Relaxed structures: P6/mmm YbSi2(10-11) on Pnnm InS(100)

2 cells of YbSi2(10-11) on 1 of InS(100), with [1-210] along [001]; the film is strained by −1.0% and −1.6% in the plane and +1.6% along its normal. The learned potential PET-MAD placed the film on the substrate, for up to three pairs of terminations. DFT then relaxed up to 6 Å on each side of the interface, with the rest of the substrate held and the rest of the film rigid, and the same atoms of each slab alone.

The interface (20 In, 20 S, 20 Si and 10 Yb atoms), relaxed in r2SCAN+rVV10:
70
Lattice="3.9544 0 0 0 10.6999 0 0 0 51.2" pbc="T T F"
S 0.004 6.6 6.761
In 1.982 6.918 8.095
S 1.981 9.19 9.246
In 1.972 4.712 9.96
In 0.004 9.355 10.803
S 3.949 3.404 10.965
S 0.005 6.921 11.622
In 3.954 1.146 12.1
In 1.982 6.64 13.233
S 1.977 1.636 13.663
S 1.977 9.064 13.832
In 1.977 4.075 14.307
In 0 9.425 15.431
S 0 3.714 15.906
S 0 6.986 16.076
In 0 1.275 16.551
In 1.977 6.625 17.675
S 1.977 1.636 18.15
S 1.977 9.064 18.319
In 1.977 4.075 18.795
In 0 9.425 19.919
S 0 3.714 20.394
S 0 6.986 20.563
In 0 1.275 21.039
In 1.977 6.625 22.162
S 1.977 1.636 22.638
S 1.977 9.064 22.807
In 1.977 4.075 23.282
In 0 9.425 24.406
S 0 3.747 24.867
S 0.001 7.045 25.192
In 0.001 1.301 25.435
In 1.978 6.54 26.739
S 1.978 1.59 27.06
In 1.978 4.035 27.91
S 1.978 8.557 28.189
In 0.001 1.071 29.285
S 0.001 3.691 29.455
In 0.001 8.92 29.808
S 1.978 1.059 31.346
Si 1.978 3.021 32.274
Si 0 7.79 32.288
Yb 0 0.15 33.072
Yb 1.978 5.638 33.144
Si 1.978 8.51 33.407
Si 0 3.055 33.628
Si 0 4.819 35.111
Si 1.977 10.123 35.125
Yb 1.977 2.379 35.708
Yb 0 7.746 35.694
Si 1.977 5.35 36.175
Si 0 10.678 36.179
Si 0 1.623 37.81
Si 1.977 6.972 37.81
Yb 0.001 4.659 38.265
Yb 1.978 10.009 38.265
Si 1.979 2.354 38.721
Si 0.001 7.704 38.721
Si 1.98 3.808 40.542
Si 0.003 9.158 40.542
Yb 0.004 1.501 40.973
Yb 1.981 6.851 40.973
Si 0.003 4.58 41.445
Si 1.98 9.929 41.445
Si 1.982 0.652 43.281
Si 0.004 6.002 43.281
Yb 1.981 3.64 43.669
Yb 0.004 8.99 43.669
Si 0.004 1.356 44.296
Si 1.981 6.706 44.296

The strained slab of P6/mmm YbSi2(10-11) alone (20 Si and 10 Yb atoms), relaxed in r2SCAN+rVV10:
30
Lattice="3.9544 0 0 0 10.6999 0 0 0 25.6" pbc="T T F"
Si 1.976 2.103 7.031
Si 3.954 7.456 7.028
Yb 1.976 5.324 7.645
Yb 3.953 10.673 7.646
Si 3.953 3.107 7.776
Si 1.976 8.454 7.781
Si 3.953 4.398 9.764
Si 1.976 9.749 9.764
Yb 1.976 2.161 10.188
Yb 3.953 7.511 10.188
Si 1.976 5.233 10.605
Si 3.953 10.583 10.606
Si 3.952 1.415 12.338
Si 1.975 6.765 12.338
Yb 3.953 4.451 12.794
Yb 1.976 9.801 12.794
Si 1.977 2.147 13.249
Si 3.954 7.497 13.249
Si 1.979 3.6 15.071
Si 0.002 8.95 15.071
Yb 0.002 1.293 15.502
Yb 1.979 6.643 15.502
Si 0.001 4.372 15.974
Si 1.978 9.722 15.974
Si 1.98 0.444 17.809
Si 0.003 5.794 17.809
Yb 1.979 3.432 18.197
Yb 0.002 8.782 18.197
Si 0.002 1.148 18.825
Si 1.979 6.498 18.825
